Relaxed structures from a DFT study of the reaction O-SiMe3* + N2O → O-SiMe2(OMe)* + N2 (oxidant's insertion; following O-H* + SiMe3(NMe2) → O-SiMe3* + HNMe2; the grafted Si is bonded to one O of the surface) on α-cristobalite SiO2(101) with 4.9 single silanols per nm²

They can include metastable forms and reference structures, such as a clean host or a free molecule. Learned potentials proposed many of the starting structures, and made any amorphous part.

A slab (C3H24N2O65Si33), relaxed in r2SCAN+rVV10 with the first 40 atoms held:
127
Lattice="12.8567 0 0 -2.0524 12.6918 0 0 0 27.5" pbc="T T F"
H 7.08 2.814 6
H 3.353 5.987 6
H -0.375 9.16 6
H 8.755 12.333 6
H 1.73 0.184 6.474
H 10.859 3.357 6.474
H 7.132 6.53 6.474
H 3.405 9.703 6.474
O 5.86 1.102 7.332
O 2.133 4.275 7.332
O 11.262 7.448 7.332
O 7.535 10.621 7.332
Si 6.589 2.542 7.355
Si 2.862 5.715 7.355
Si -0.866 8.888 7.355
Si 8.264 12.061 7.355
Si 2.254 0.294 7.843
O 9.266 0.518 7.774
Si 11.383 3.467 7.843
O 5.539 3.691 7.774
Si 7.656 6.64 7.843
O 1.812 6.864 7.774
Si 3.929 9.813 7.843
O 10.942 10.037 7.774
O 0 2.816 7.898
O 9.129 5.989 7.898
O 5.402 9.162 7.898
O 1.675 12.335 7.898
Si 5.232 0.017 8.345
O 2.383 1.84 8.29
Si 1.505 3.19 8.345
O 11.512 5.013 8.29
Si 10.634 6.363 8.345
O 7.785 8.186 8.29
Si 6.907 9.536 8.345
O 4.058 11.358 8.29
O 7.806 2.577 8.414
O 4.078 5.75 8.414
O 0.351 8.923 8.414
O 9.48 12.096 8.414
Si 10.776 11.238 8.847
Si 9.108 1.72 8.854
O 10.409 2.676 8.863
Si 5.378 4.894 8.855
O 6.681 5.848 8.863
Si 1.647 8.065 8.852
O 2.953 9.017 8.865
O -0.774 12.189 8.866
O 5.257 0.628 9.84
O 1.532 3.823 9.828
O 10.675 7.01 9.818
O 6.931 10.161 9.833
O 1.426 7.489 10.344
O 10.532 10.661 10.333
O 8.936 1.156 10.358
O 5.193 4.344 10.364
O 0.124 2.116 11.243
O 9.229 5.312 11.199
Si 10 6.735 11.25
Si 4.615 0.379 11.3
Si 0.877 3.55 11.272
O 5.475 8.498 11.252
Si 6.274 9.908 11.282
O 1.758 11.667 11.284
O 3.613 1.602 11.638
O -0.16 4.738 11.621
O 8.963 7.922 11.588
O 5.268 11.12 11.63
Si 9.421 1.362 11.893
Si 5.677 4.545 11.899
Si 1.918 7.674 11.875
Si 11.056 10.824 11.852
O -0.335 10.169 11.989
O 10.891 0.746 12.136
O 7.153 3.937 12.126
O 3.391 7.048 12.061
O 9.534 2.926 12.282
O 5.78 6.104 12.316
O 2.038 9.23 12.288
O -1.656 12.379 12.269
O 5.776 0.381 12.426
Si 12.446 1.081 12.381
O 2.04 3.581 12.396
Si 8.701 4.304 12.36
O 11.155 6.748 12.383
Si 4.914 7.467 12.375
O 7.434 9.893 12.412
Si 1.179 10.6 12.359
Si -0.389 5.879 12.749
O 8.363 0.592 12.835
Si 3.373 2.742 12.761
O 4.639 3.742 12.844
O 0.885 6.872 12.832
Si 8.763 9.034 12.75
O 10.029 10.037 12.82
Si 5.074 12.248 12.783
O -0.168 1.76 13.844
O 8.92 5.036 13.805
O 4.986 8.182 13.835
O 1.292 11.267 13.816
H 0.744 1.735 14.166
O 3.023 2.061 14.2
H 9.819 4.988 14.161
O -0.747 5.18 14.177
H 8.673 7.349 14.218
O 8.511 8.3 14.177
O 4.954 11.555 14.244
H 5.83 8.23 14.299
H 4.682 10.632 14.271
H -0.368 4.312 14.354
H 3.592 1.346 14.503
H 1.246 8.411 15.118
H -1.31 10.102 15.153
Si 1.038 10.859 15.412
N 8.085 11.257 15.367
H -1.239 11.837 15.446
H 2.82 9.122 15.466
C 1.757 9.171 15.715
N 7.306 10.503 15.663
C -0.794 10.878 15.724
O 6.488 9.709 15.975
H 2.929 12.329 16.029
H 3.433 0.421 16.422
C 1.918 12.161 16.412
H 1.649 8.889 16.766
H -1.013 10.708 16.781
H 2.013 11.848 17.455

A slab (C3H24N2O65Si33), relaxed in r2SCAN+rVV10 with the first 40 atoms held:
127
Lattice="12.8567 0 0 -2.0524 12.6918 0 0 0 27.5" pbc="T T F"
H 7.08 2.814 6
H 3.353 5.987 6
H -0.375 9.16 6
H 8.755 12.333 6
H 1.73 0.184 6.474
H 10.859 3.357 6.474
H 7.132 6.53 6.474
H 3.405 9.703 6.474
O 5.86 1.102 7.332
O 2.133 4.275 7.332
O 11.262 7.448 7.332
O 7.535 10.621 7.332
Si 6.589 2.542 7.355
Si 2.862 5.715 7.355
Si -0.866 8.888 7.355
Si 8.264 12.061 7.355
Si 2.254 0.294 7.843
O 9.266 0.518 7.774
Si 11.383 3.467 7.843
O 5.539 3.691 7.774
Si 7.656 6.64 7.843
O 1.812 6.864 7.774
Si 3.929 9.813 7.843
O 10.942 10.037 7.774
O 0 2.816 7.898
O 9.129 5.989 7.898
O 5.402 9.162 7.898
O 1.675 12.335 7.898
Si 5.232 0.017 8.345
O 2.383 1.84 8.29
Si 1.505 3.19 8.345
O 11.512 5.013 8.29
Si 10.634 6.363 8.345
O 7.785 8.186 8.29
Si 6.907 9.536 8.345
O 4.058 11.358 8.29
O 7.806 2.577 8.414
O 4.078 5.75 8.414
O 0.351 8.923 8.414
O 9.48 12.096 8.414
Si 10.775 11.237 8.848
Si 9.108 1.72 8.853
O 10.408 2.677 8.863
Si 5.378 4.893 8.853
O 6.68 5.849 8.864
Si 1.649 8.066 8.852
O 2.953 9.019 8.865
O -0.774 12.188 8.866
O 5.251 0.62 9.844
O 1.528 3.83 9.825
O 10.67 7.012 9.819
O 6.929 10.179 9.823
O 1.443 7.497 10.35
O 10.528 10.656 10.333
O 8.943 1.151 10.355
O 5.196 4.323 10.356
O 9.22 5.332 11.209
O 5.486 8.521 11.249
Si 4.624 0.389 11.313
O 0.137 2.123 11.25
Si 0.88 3.561 11.273
Si 10 6.75 11.256
Si 6.275 9.938 11.274
O 1.76 11.681 11.333
O 3.621 1.615 11.644
O -0.16 4.744 11.628
O 8.974 7.944 11.598
O 5.264 11.145 11.624
Si 9.433 1.368 11.886
Si 5.69 4.536 11.884
Si 1.933 7.681 11.881
Si 11.057 10.822 11.85
O -0.333 10.167 11.98
O 10.903 0.749 12.134
O 7.162 3.926 12.122
O 3.412 7.073 12.076
O 9.552 2.935 12.258
O 5.796 6.102 12.268
O 2.04 9.235 12.311
O -1.646 12.378 12.259
O 5.789 0.406 12.432
Si 12.458 1.082 12.381
O 2.05 3.604 12.389
Si 8.709 4.305 12.362
O 11.161 6.758 12.383
Si 4.945 7.471 12.359
O 7.444 9.938 12.39
Si 1.172 10.6 12.386
O 8.377 0.608 12.835
Si 3.376 2.758 12.762
O 4.645 3.758 12.846
Si -0.383 5.89 12.752
O 0.899 6.873 12.829
Si 8.75 9.06 12.753
O 10.03 10.048 12.834
Si 5.085 12.265 12.789
O 8.928 5.014 13.814
O 5.085 8.135 13.843
O -0.157 1.742 13.851
O 1.252 11.233 13.865
H 0.761 1.751 14.157
O 3.026 2.08 14.203
H 9.823 4.953 14.176
O -0.745 5.214 14.189
H 5.98 8.18 14.205
O 8.415 8.333 14.169
O 4.969 11.572 14.245
H 8.712 7.423 14.282
H 4.703 10.648 14.278
H 3.492 1.271 14.435
H -0.28 4.41 14.437
H -0.076 8.521 14.695
O 3.115 5.545 14.919
H -1.3 9.766 14.966
N 4.228 5.452 15.3
H 2.946 9.119 15.33
C -0.358 9.358 15.339
Si 0.991 10.635 15.406
N 5.292 5.366 15.657
C 2.576 9.882 16.021
H -0.397 12.588 16.03
H 3.353 10.638 16.15
H -0.544 8.951 16.337
C 0.489 12.098 16.441
H 3.341 0.147 16.52
H 2.421 9.397 16.989
H 0.246 11.783 17.459

A slab (C3H24N2O65Si33), relaxed in r2SCAN+rVV10 with the first 40 atoms held:
127
Lattice="12.8567 0 0 -2.0524 12.6918 0 0 0 27.5" pbc="T T F"
H 7.08 2.814 6
H 3.353 5.987 6
H -0.375 9.16 6
H 8.755 12.333 6
H 1.73 0.184 6.474
H 10.859 3.357 6.474
H 7.132 6.53 6.474
H 3.405 9.703 6.474
O 5.86 1.102 7.332
O 2.133 4.275 7.332
O 11.262 7.448 7.332
O 7.535 10.621 7.332
Si 6.589 2.542 7.355
Si 2.862 5.715 7.355
Si -0.866 8.888 7.355
Si 8.264 12.061 7.355
Si 2.254 0.294 7.843
O 9.266 0.518 7.774
Si 11.383 3.467 7.843
O 5.539 3.691 7.774
Si 7.656 6.64 7.843
O 1.812 6.864 7.774
Si 3.929 9.813 7.843
O 10.942 10.037 7.774
O 0 2.816 7.898
O 9.129 5.989 7.898
O 5.402 9.162 7.898
O 1.675 12.335 7.898
Si 5.232 0.017 8.345
O 2.383 1.84 8.29
Si 1.505 3.19 8.345
O 11.512 5.013 8.29
Si 10.634 6.363 8.345
O 7.785 8.186 8.29
Si 6.907 9.536 8.345
O 4.058 11.358 8.29
O 7.806 2.577 8.414
O 4.078 5.75 8.414
O 0.351 8.923 8.414
O 9.48 12.096 8.414
Si 5.378 4.891 8.849
Si 10.774 11.237 8.849
Si 9.108 1.721 8.851
O 10.408 2.678 8.862
O 6.679 5.849 8.863
Si 1.652 8.065 8.856
O 2.952 9.022 8.863
O -0.775 12.188 8.866
O 5.248 0.639 9.835
O 1.526 3.831 9.825
O 10.674 7.017 9.816
O 6.909 10.177 9.829
O 5.197 4.29 10.337
O 10.52 10.662 10.336
O 8.945 1.154 10.354
O 1.481 7.485 10.356
O 9.191 5.362 11.203
Si 9.985 6.772 11.246
Si 4.588 0.423 11.291
O 0.106 2.155 11.258
Si 0.865 3.586 11.27
O 5.428 8.57 11.275
Si 6.244 9.969 11.283
O 1.723 11.715 11.288
O 3.59 1.655 11.612
O -0.164 4.786 11.605
O 8.965 7.979 11.568
O 5.272 11.203 11.64
Si 9.424 1.392 11.883
Si 5.68 4.54 11.862
Si 1.934 7.708 11.898
Si 11.042 10.84 11.856
O -0.351 10.187 11.992
O 7.15 3.932 12.13
O 10.886 0.769 12.157
O 9.551 2.964 12.236
O 5.794 6.116 12.171
O 3.401 7.104 12.189
O 2.029 9.274 12.269
O -1.666 12.399 12.253
O 5.744 0.449 12.421
Si 12.443 1.104 12.387
O 2.025 3.627 12.397
Si 8.695 4.325 12.352
O 11.134 6.779 12.385
Si 4.956 7.479 12.385
O 7.418 9.954 12.401
Si 1.161 10.635 12.358
Si 3.36 2.784 12.75
Si -0.398 5.92 12.741
Si 8.733 9.077 12.736
O 8.355 0.652 12.835
O 4.629 3.783 12.832
O 0.869 6.919 12.834
O 10.01 10.066 12.84
Si 5.042 12.328 12.791
O 8.924 5.032 13.807
O 1.26 11.293 13.818
O -0.158 1.76 13.858
O 5.249 8.065 13.874
H 6.191 8.158 14.081
O 8.39 8.31 14.135
H 0.76 1.748 14.163
O 3.012 2.099 14.186
H 9.827 4.979 14.151
O -0.757 5.212 14.165
H 8.705 7.401 14.222
O 4.772 11.69 14.249
H -0.337 4.369 14.363
H 3.584 1.394 14.505
H 5.431 11.121 14.658
H 1.905 8.464 15.169
H 3.298 9.541 15.241
H -0.929 9.598 15.202
Si 1.204 10.83 15.414
H -1.224 11.283 15.63
C 2.306 9.354 15.66
C -0.568 10.428 15.816
H 2.777 12.637 15.989
O 6.311 9.938 16.093
H 3.154 0.439 16.356
C 1.813 12.3 16.382
N 5.848 9.003 16.651
H 2.416 9.12 16.722
H -0.686 10.139 16.863
N 5.419 8.115 17.188
H 1.963 12.049 17.434

A slab (C3H24N2O65Si33), relaxed in r2SCAN+rVV10 with the first 40 atoms held:
127
Lattice="12.8567 0 0 -2.0524 12.6918 0 0 0 27.5" pbc="T T F"
H 7.08 2.814 6
H 3.353 5.987 6
H -0.375 9.16 6
H 8.755 12.333 6
H 1.73 0.184 6.474
H 10.859 3.357 6.474
H 7.132 6.53 6.474
H 3.405 9.703 6.474
O 5.86 1.102 7.332
O 2.133 4.275 7.332
O 11.262 7.448 7.332
O 7.535 10.621 7.332
Si 6.589 2.542 7.355
Si 2.862 5.715 7.355
Si -0.866 8.888 7.355
Si 8.264 12.061 7.355
Si 2.254 0.294 7.843
O 9.266 0.518 7.774
Si 11.383 3.467 7.843
O 5.539 3.691 7.774
Si 7.656 6.64 7.843
O 1.812 6.864 7.774
Si 3.929 9.813 7.843
O 10.942 10.037 7.774
O 0 2.816 7.898
O 9.129 5.989 7.898
O 5.402 9.162 7.898
O 1.675 12.335 7.898
Si 5.232 0.017 8.345
O 2.383 1.84 8.29
Si 1.505 3.19 8.345
O 11.512 5.013 8.29
Si 10.634 6.363 8.345
O 7.785 8.186 8.29
Si 6.907 9.536 8.345
O 4.058 11.358 8.29
O 7.806 2.577 8.414
O 4.078 5.75 8.414
O 0.351 8.923 8.414
O 9.48 12.096 8.414
Si 10.776 11.238 8.847
Si 9.108 1.72 8.854
O 10.409 2.676 8.863
Si 5.378 4.894 8.855
O 6.681 5.848 8.863
Si 1.647 8.065 8.851
O 2.953 9.017 8.865
O -0.774 12.189 8.866
O 5.257 0.627 9.841
O 1.531 3.823 9.828
O 10.675 7.011 9.818
O 6.929 10.16 9.834
O 1.426 7.488 10.344
O 10.532 10.66 10.331
O 8.937 1.156 10.358
O 5.194 4.343 10.364
O 0.125 2.117 11.245
O 9.229 5.312 11.197
Si 9.999 6.736 11.249
Si 4.616 0.381 11.3
Si 0.877 3.55 11.273
O 5.473 8.499 11.255
Si 6.273 9.908 11.284
O 1.757 11.668 11.288
O 3.614 1.604 11.637
O -0.159 4.739 11.623
O 8.962 7.922 11.586
O 5.268 11.122 11.634
Si 9.422 1.363 11.892
Si 5.678 4.545 11.898
Si 1.919 7.673 11.874
Si 11.057 10.823 11.85
O -0.334 10.168 11.986
O 10.892 0.746 12.135
O 7.154 3.937 12.126
O 3.39 7.045 12.06
O 9.536 2.927 12.281
O 5.78 6.104 12.314
O 2.04 9.23 12.285
O -1.654 12.378 12.266
O 5.777 0.383 12.425
Si 12.448 1.08 12.381
O 2.041 3.582 12.397
Si 8.702 4.305 12.359
O 11.154 6.749 12.381
Si 4.913 7.465 12.376
O 7.433 9.891 12.414
Si 1.179 10.599 12.36
Si -0.39 5.881 12.749
Si 8.764 9.033 12.749
O 8.365 0.594 12.836
Si 3.374 2.743 12.762
O 4.64 3.743 12.844
O 0.884 6.874 12.832
O 10.028 10.037 12.818
Si 5.075 12.251 12.784
O -0.166 1.755 13.846
O 8.922 5.038 13.803
O 4.98 8.175 13.839
O 1.289 11.259 13.82
H 0.746 1.731 14.166
O 3.025 2.06 14.2
H 9.821 4.992 14.157
O -0.749 5.185 14.178
H 8.671 7.345 14.215
O 8.518 8.298 14.177
O 4.957 11.565 14.248
H 5.826 8.243 14.296
H 4.656 10.65 14.281
H -0.363 4.323 14.363
H 3.59 1.341 14.499
H 1.273 8.388 15.13
H -1.302 10.028 15.106
Si 1.022 10.835 15.41
N 8.088 11.248 15.372
H -1.279 11.759 15.434
H 2.837 9.131 15.452
C 1.777 9.162 15.715
N 7.307 10.494 15.661
C -0.814 10.805 15.699
O 6.486 9.701 15.967
H 2.874 12.334 16.069
H 3.357 0.403 16.42
C 1.858 12.152 16.428
H -1.043 10.609 16.75
H 1.689 8.885 16.769
H 1.932 11.844 17.474

A slab (C3H24O65Si33), relaxed in r2SCAN+rVV10 with the first 40 atoms held:
125
Lattice="12.8567 0 0 -2.0524 12.6918 0 0 0 27.5" pbc="T T F"
H 7.08 2.814 6
H 3.353 5.987 6
H -0.375 9.16 6
H 8.755 12.333 6
H 1.73 0.184 6.474
H 10.859 3.357 6.474
H 7.132 6.53 6.474
H 3.405 9.703 6.474
O 5.86 1.102 7.332
O 2.133 4.275 7.332
O 11.262 7.448 7.332
O 7.535 10.621 7.332
Si 6.589 2.542 7.355
Si 2.862 5.715 7.355
Si -0.866 8.888 7.355
Si 8.264 12.061 7.355
Si 2.254 0.294 7.843
O 9.266 0.518 7.774
Si 11.383 3.467 7.843
O 5.539 3.691 7.774
Si 7.656 6.64 7.843
O 1.812 6.864 7.774
Si 3.929 9.813 7.843
O 10.942 10.037 7.774
O 0 2.816 7.898
O 9.129 5.989 7.898
O 5.402 9.162 7.898
O 1.675 12.335 7.898
Si 5.232 0.017 8.345
O 2.383 1.84 8.29
Si 1.505 3.19 8.345
O 11.512 5.013 8.29
Si 10.634 6.363 8.345
O 7.785 8.186 8.29
Si 6.907 9.536 8.345
O 4.058 11.358 8.29
O 7.806 2.577 8.414
O 4.078 5.75 8.414
O 0.351 8.923 8.414
O 9.48 12.096 8.414
Si 10.776 11.238 8.85
Si 9.109 1.72 8.854
O 10.408 2.678 8.864
Si 5.377 4.892 8.858
O 6.681 5.846 8.864
Si 1.649 8.064 8.853
O 2.953 9.019 8.865
O -0.774 12.188 8.866
O 5.233 0.639 9.842
O 1.523 3.851 9.809
O 10.669 7.007 9.822
O 6.947 10.17 9.823
O 10.536 10.668 10.341
O 8.945 1.156 10.359
O 5.185 4.336 10.365
O 1.451 7.487 10.35
O 0.14 2.131 11.229
O 9.213 5.326 11.215
O 5.48 8.497 11.222
Si 4.604 0.389 11.311
Si 0.874 3.577 11.252
Si 9.994 6.745 11.256
Si 6.27 9.913 11.258
O 1.75 11.671 11.274
O -0.182 4.75 11.601
O 8.968 7.943 11.592
O 5.257 11.123 11.582
O 3.599 1.594 11.701
Si 9.42 1.364 11.896
Si 5.663 4.533 11.903
Si 1.922 7.679 11.888
Si 11.044 10.841 11.866
O -0.347 10.19 12.025
O 7.141 3.931 12.132
O 3.402 7.084 12.121
O 10.9 0.777 12.155
O 9.517 2.929 12.287
O 2.055 3.644 12.345
O 5.777 6.098 12.299
O 2.024 9.237 12.294
O -1.666 12.396 12.279
O 5.782 0.377 12.42
Si 12.458 1.114 12.381
Si 8.686 4.308 12.368
O 11.148 6.756 12.391
Si 4.942 7.477 12.368
O 7.423 9.921 12.393
Si 1.177 10.611 12.357
Si -0.395 5.88 12.743
Si 8.741 9.055 12.749
O 8.368 0.569 12.827
Si 3.339 2.765 12.797
O 0.882 6.87 12.83
O 10.012 10.054 12.838
Si 5.072 12.228 12.756
O 4.634 3.738 12.865
O -0.133 1.811 13.832
O 8.907 5.029 13.818
O 5.132 8.207 13.819
O 1.33 11.278 13.803
H 0.801 1.883 14.095
O 2.863 2.184 14.226
H 9.809 4.979 14.166
O -0.742 5.164 14.165
H 8.689 7.392 14.242
H 6.031 8.191 14.175
O 8.414 8.313 14.161
H 4.882 10.512 14.159
O 4.927 11.476 14.187
H -0.39 4.278 14.309
H 3.297 1.474 14.752
H -1.202 10.559 15.327
H -1.203 12.319 15.278
Si 1.092 11.437 15.413
C -0.725 11.452 15.74
H 5.804 0.001 15.821
O 3.727 0.245 15.814
H 1.666 9.131 16.002
H 3.095 10.159 16.073
C 2.029 10.116 16.305
C 5.016 0.496 16.388
H 5.178 1.574 16.37
H -0.94 11.484 16.81
H 5.038 0.155 17.425
H 1.912 10.195 17.388

A slab (C3H24O65Si33), relaxed in r2SCAN+rVV10 with the first 40 atoms held:
125
Lattice="12.8567 0 0 -2.0524 12.6918 0 0 0 27.5" pbc="T T F"
H 7.08 2.814 6
H 3.353 5.987 6
H -0.375 9.16 6
H 8.755 12.333 6
H 1.73 0.184 6.474
H 10.859 3.357 6.474
H 7.132 6.53 6.474
H 3.405 9.703 6.474
O 5.86 1.102 7.332
O 2.133 4.275 7.332
O 11.262 7.448 7.332
O 7.535 10.621 7.332
Si 6.589 2.542 7.355
Si 2.862 5.715 7.355
Si -0.866 8.888 7.355
Si 8.264 12.061 7.355
Si 2.254 0.294 7.843
O 9.266 0.518 7.774
Si 11.383 3.467 7.843
O 5.539 3.691 7.774
Si 7.656 6.64 7.843
O 1.812 6.864 7.774
Si 3.929 9.813 7.843
O 10.942 10.037 7.774
O 0 2.816 7.898
O 9.129 5.989 7.898
O 5.402 9.162 7.898
O 1.675 12.335 7.898
Si 5.232 0.017 8.345
O 2.383 1.84 8.29
Si 1.505 3.19 8.345
O 11.512 5.013 8.29
Si 10.634 6.363 8.345
O 7.785 8.186 8.29
Si 6.907 9.536 8.345
O 4.058 11.358 8.29
O 7.806 2.577 8.414
O 4.078 5.75 8.414
O 0.351 8.923 8.414
O 9.48 12.096 8.414
Si 10.774 11.238 8.848
Si 9.109 1.721 8.852
O 10.408 2.678 8.862
Si 5.378 4.891 8.852
O 6.679 5.847 8.864
Si 1.649 8.065 8.852
O 2.952 9.02 8.866
O -0.774 12.187 8.867
O 5.267 0.632 9.839
O 1.536 3.834 9.822
O 10.674 7.013 9.819
O 6.906 10.169 9.831
O 5.19 4.302 10.345
O 10.525 10.666 10.337
O 8.945 1.154 10.352
O 1.45 7.49 10.351
O 0.143 2.119 11.234
O 9.214 5.338 11.204
Si 4.627 0.384 11.297
Si 0.885 3.558 11.265
Si 10.002 6.751 11.255
O 5.482 8.533 11.305
Si 6.271 9.949 11.298
O 1.769 11.668 11.273
O 3.606 1.597 11.628
O -0.161 4.737 11.617
O 8.983 7.95 11.601
O 5.277 11.163 11.665
Si 9.432 1.376 11.882
Si 5.686 4.52 11.872
Si 1.937 7.67 11.884
Si 11.056 10.832 11.854
O -0.331 10.18 11.974
O 10.903 0.757 12.131
O 7.16 3.909 12.105
O 3.409 7.058 12.104
O 9.563 2.946 12.249
O 5.798 6.086 12.231
Si 8.702 4.304 12.348
O 2.03 9.228 12.307
Si 1.182 10.602 12.336
O -1.648 12.386 12.273
O 5.764 0.39 12.441
Si 12.457 1.092 12.374
O 2.052 3.599 12.385
O 11.163 6.75 12.384
Si 4.948 7.452 12.391
O 7.464 9.95 12.391
Si 3.375 2.742 12.748
Si -0.384 5.876 12.746
O 8.374 0.632 12.834
O 4.647 3.734 12.836
O 0.897 6.863 12.832
Si 8.762 9.065 12.757
O 10.049 10.046 12.847
Si 5.08 12.286 12.831
O -0.155 1.778 13.835
O 8.906 5.016 13.805
O 1.274 11.282 13.805
O 5.087 8.04 13.895
H 0.763 1.773 14.14
O 3.011 2.05 14.181
H 9.801 4.962 14.167
O -0.729 5.175 14.177
H 8.671 7.399 14.244
H 5.971 8.289 14.191
O 8.443 8.333 14.174
H -0.378 4.29 14.328
O 5.006 11.67 14.307
H 3.475 1.235 14.396
H 4.25 11.13 14.612
H 0.592 8.384 14.893
H -0.741 9.465 15.307
Si 1.395 10.676 15.33
C 0.293 9.206 15.548
O 2.987 10.253 15.454
H 3.274 8.284 16.044
H 0.017 12.467 16.329
H 3.795 0.177 16.413
C 3.484 9.297 16.39
H 4.563 9.426 16.457
C 1.015 12.057 16.503
H 0.308 8.835 16.576
H 3.049 9.449 17.383
H 1.051 11.711 17.539

A slab (C3H24O65Si33), relaxed in r2SCAN+rVV10 with the first 40 atoms held:
125
Lattice="12.8567 0 0 -2.0524 12.6918 0 0 0 27.5" pbc="T T F"
H 7.08 2.814 6
H 3.353 5.987 6
H -0.375 9.16 6
H 8.755 12.333 6
H 1.73 0.184 6.474
H 10.859 3.357 6.474
H 7.132 6.53 6.474
H 3.405 9.703 6.474
O 5.86 1.102 7.332
O 2.133 4.275 7.332
O 11.262 7.448 7.332
O 7.535 10.621 7.332
Si 6.589 2.542 7.355
Si 2.862 5.715 7.355
Si -0.866 8.888 7.355
Si 8.264 12.061 7.355
Si 2.254 0.294 7.843
O 9.266 0.518 7.774
Si 11.383 3.467 7.843
O 5.539 3.691 7.774
Si 7.656 6.64 7.843
O 1.812 6.864 7.774
Si 3.929 9.813 7.843
O 10.942 10.037 7.774
O 0 2.816 7.898
O 9.129 5.989 7.898
O 5.402 9.162 7.898
O 1.675 12.335 7.898
Si 5.232 0.017 8.345
O 2.383 1.84 8.29
Si 1.505 3.19 8.345
O 11.512 5.013 8.29
Si 10.634 6.363 8.345
O 7.785 8.186 8.29
Si 6.907 9.536 8.345
O 4.058 11.358 8.29
O 7.806 2.577 8.414
O 4.078 5.75 8.414
O 0.351 8.923 8.414
O 9.48 12.096 8.414
Si 10.775 11.238 8.848
Si 9.108 1.72 8.852
O 10.408 2.678 8.862
Si 5.378 4.891 8.852
O 6.679 5.848 8.864
Si 1.65 8.065 8.853
O 2.952 9.02 8.865
O -0.773 12.187 8.866
O 5.264 0.632 9.838
O 1.535 3.834 9.822
O 10.673 7.013 9.818
O 6.903 10.17 9.831
O 5.191 4.301 10.344
O 10.525 10.667 10.337
O 8.945 1.152 10.353
O 1.454 7.488 10.35
O 0.134 2.124 11.234
O 9.207 5.344 11.205
Si 4.621 0.39 11.296
Si 0.879 3.561 11.264
Si 9.998 6.755 11.253
O 5.472 8.539 11.303
Si 6.265 9.953 11.297
O 1.758 11.676 11.273
O 3.604 1.607 11.622
O -0.164 4.745 11.611
O 8.981 7.957 11.595
O 5.273 11.169 11.661
Si 9.428 1.378 11.884
Si 5.684 4.524 11.872
Si 1.935 7.674 11.885
Si 11.052 10.836 11.855
O -0.336 10.183 11.98
O 10.898 0.758 12.137
O 7.157 3.913 12.111
O 3.406 7.062 12.116
O 9.559 2.949 12.245
O 5.797 6.092 12.224
O 2.029 9.234 12.297
Si 1.179 10.606 12.336
O -1.651 12.391 12.269
O 5.758 0.395 12.44
Si 12.452 1.096 12.375
O 2.045 3.602 12.386
Si 8.699 4.308 12.35
O 11.156 6.753 12.384
Si 4.947 7.456 12.392
O 7.457 9.95 12.392
Si 3.371 2.749 12.745
Si -0.388 5.881 12.744
O 8.367 0.636 12.835
O 4.641 3.743 12.834
O 0.889 6.87 12.83
Si 8.758 9.068 12.754
O 10.041 10.054 12.846
Si 5.074 12.29 12.829
O -0.156 1.782 13.836
O 8.909 5.017 13.807
O 1.28 11.284 13.805
O 5.102 8.045 13.896
H 0.763 1.774 14.141
O 3.01 2.055 14.179
H 9.807 4.97 14.161
O -0.733 5.174 14.172
H 8.669 7.398 14.239
H 5.988 8.3 14.178
O 8.443 8.333 14.17
H -0.386 4.287 14.317
O 4.995 11.67 14.304
H 3.494 1.255 14.404
H 4.245 11.119 14.6
H 0.573 8.39 14.926
H -0.77 9.499 15.225
Si 1.377 10.684 15.334
C 0.245 9.234 15.538
O 2.96 10.233 15.459
H 4.013 8.581 16.061
H -0.002 12.477 16.333
H 3.776 0.191 16.416
C 3.483 9.42 16.509
C 0.998 12.07 16.504
H 0.187 8.895 16.575
H 4.174 10.011 17.113
H 2.688 9.037 17.154
H 1.035 11.722 17.54
